Relaxed structures: In0.0625Al0.375Ga0.5625As/In0.5Al0.5As0.25P0.75 on In0.375Al0.625As(001)

Each layer is strained to the substrate's lattice, and an alloy is one quasirandom cell.

Bulk In0.0625Al0.375Ga0.5625As, strained in its (001) plane (6 Al, 16 As, 9 Ga and 1 In atoms), relaxed in r2SCAN+rVV10:
32
Lattice="8.235 0 0 0 8.235 0 0 0 11.0987" pbc="T T T"
In 8.234 0.002 0.696
Ga 0.002 4.119 0.687
Ga 4.116 4.118 0.693
Ga 4.115 8.233 0.698
As 2.059 4.117 2.084
As 6.177 4.117 2.085
As 2.151 0.002 2.166
As 6.079 0 2.17
Al 2.074 2.074 3.496
Al 6.162 2.074 3.491
Ga 2.076 6.16 3.49
Al 6.164 6.16 3.487
As 0 2.058 4.855
As 4.118 2.073 4.874
As 0.001 6.176 4.856
As 4.119 6.163 4.875
Al 0 4.119 6.236
Ga 4.116 4.119 6.246
Al 0 8.233 6.24
Ga 4.116 8.233 6.248
As 2.058 0 7.629
As 6.178 -0.001 7.631
As 2.07 4.117 7.606
As 6.165 4.117 7.606
Ga 2.078 2.073 8.998
Al 6.158 2.074 8.994
Ga 2.078 6.16 8.995
Ga 6.158 6.16 8.994
As 8.234 2.152 10.321
As 0 6.088 10.325
As 4.118 2.058 10.404
As 4.118 6.176 10.405

Bulk In0.5Al0.5As0.25P0.75, strained in its (001) plane (8 Al, 4 As, 8 In and 12 P atoms), relaxed in r2SCAN+rVV10:
32
Lattice="8.235 0 0 0 8.235 0 0 0 11.1969" pbc="T T T"
Al 8.202 4.154 0.741
Al 4.146 4.153 0.822
Al 4.151 8.197 0.841
In 8.192 8.193 0.756
P 2.04 4.238 2.003
P 6.194 4.125 2.111
P 2.146 8.118 2.116
P 6.083 8.225 2.224
In 2.055 2.093 3.425
Al 6.192 2.081 3.418
Al 2.083 6.143 3.444
Al 6.158 6.149 3.445
P 8.232 6.184 4.651
P 8.122 2.048 4.767
P 4.129 6.073 4.764
As 4.241 2.156 4.889
Al 4.194 4.199 6.239
In 8.156 4.155 6.182
In 8.197 8.195 6.22
In 4.152 8.155 6.28
As 2.146 4.126 7.567
P 6.085 4.243 7.689
P 2.035 8.23 7.684
P 6.199 8.126 7.801
In 6.178 2.097 9.122
Al 6.197 6.151 9.122
In 2.05 2.058 9.153
In 2.042 6.178 9.164
P 8.117 6.064 10.519
P 8.225 2.162 10.632
As 4.238 6.181 10.618
As 4.122 2.051 10.74

A superlattice of the two layers (23 Al, 29 As, 13 Ga, 12 In and 19 P atoms), relaxed in r2SCAN:
96
Lattice="8.235 0 0 0 8.235 0 0 0 33.4531" pbc="T T T"
Ga 8.216 4.139 0.632
In 8.214 8.213 0.622
Ga 4.124 4.18 0.697
Ga 4.125 8.17 0.673
As 2.04 4.126 2.051
As 6.186 4.143 2.082
As 2.134 8.227 2.113
As 6.088 8.211 2.149
Al 2.068 2.071 3.455
Al 6.162 2.072 3.457
Ga 2.06 6.165 3.473
Al 6.174 6.163 3.5
As 4.114 2.071 4.848
As 8.234 2.057 4.834
As 0.004 6.178 4.87
As 4.111 6.165 4.864
Al 0.001 0.005 6.24
Ga 4.112 0.001 6.244
Al 0.001 4.112 6.237
Ga 4.112 4.116 6.239
As 2.055 0.002 7.634
As 6.179 0.003 7.633
As 2.069 4.113 7.615
As 6.164 4.114 7.613
Ga 2.075 2.07 9.013
Al 6.16 2.071 9.011
Ga 2.075 6.163 9.01
Ga 6.163 6.164 9.008
As 4.117 2.047 10.42
As 0 2.146 10.351
As 0.002 6.092 10.361
As 4.119 6.184 10.425
Ga 4.116 0.001 11.844
Ga 0.005 4.115 11.824
Ga 4.118 4.113 11.796
In 0.004 0.004 11.851
As 2.083 4.106 13.211
As 6.159 4.106 13.205
As 2.158 0.001 13.335
As 6.08 0.01 13.329
Ga 2.111 6.134 14.642
Al 6.144 6.142 14.613
Al 2.102 2.088 14.666
Al 6.143 2.091 14.661
As 8.227 6.075 15.932
As 0.006 2.154 15.985
As 4.122 2.074 16.106
As 4.147 6.154 16.068
Al 8.229 4.142 17.441
Al 4.136 4.132 17.481
Al 4.134 8.214 17.464
In 8.229 8.205 17.452
P 2.057 4.218 18.709
P 6.191 4.125 18.777
P 2.174 8.133 18.814
P 6.072 8.226 18.866
Al 6.189 2.075 20.093
Al 2.096 6.144 20.132
Al 6.154 6.155 20.119
In 2.07 2.089 20.15
P 8.232 6.187 21.335
P 8.115 2.046 21.461
P 4.137 6.074 21.466
As 4.26 2.156 21.602
In 8.155 4.158 22.885
In 8.194 8.193 22.923
Al 4.201 4.203 22.951
In 4.154 8.154 22.995
As 2.146 4.128 24.284
P 6.087 4.245 24.409
P 2.031 8.231 24.401
P 6.203 8.126 24.52
Al 6.197 6.154 25.848
In 2.05 2.059 25.883
In 6.175 2.097 25.853
In 2.042 6.181 25.895
P 8.112 6.063 27.253
P 8.221 2.168 27.372
As 4.24 6.193 27.356
As 4.122 2.043 27.485
Al 8.193 4.159 28.69
In 8.182 8.192 28.689
Al 4.142 4.158 28.751
Al 4.155 8.194 28.812
P 2.047 4.251 29.937
P 6.171 4.131 30.066
P 2.123 8.109 30.064
P 6.101 8.226 30.208
In 2.04 2.101 31.345
Al 6.19 2.102 31.395
Al 2.073 6.138 31.409
Al 6.154 6.136 31.435
P 8.141 2.164 32.738
P -0.001 6.072 32.66
As 4.197 2.075 32.838
P 4.11 6.152 32.758
